Relaxed structures from a DFT study of the gas-phase protolysis TiF4 + HN(CH3)2 → Ti(N(CH3)2)F3 + HF

They can include metastable forms and fragments. Learned potentials proposed many of the starting structures.

The reactants' complex (2 C, 4 F, 7 H, 1 N and 1 Ti atoms, singlet), relaxed in ωB97X-D3(BJ):
15
pbc="F F F"
Ti 1.125 -1.434 0.304
F 0.952 -0.524 1.817
F -0.209 -2.475 -0.225
F 2.211 -2.694 0.903
F 2.167 -0.776 -0.968
C 0.329 1.537 -0.373
H 0.546 1.764 0.68
H 1.271 1.541 -0.938
H -0.343 2.316 -0.774
N -0.284 0.201 -0.451
H -0.42 -0.036 -1.431
C -1.591 0.156 0.227
H -2.279 0.924 -0.168
H -1.437 0.337 1.3
H -2.038 -0.838 0.095
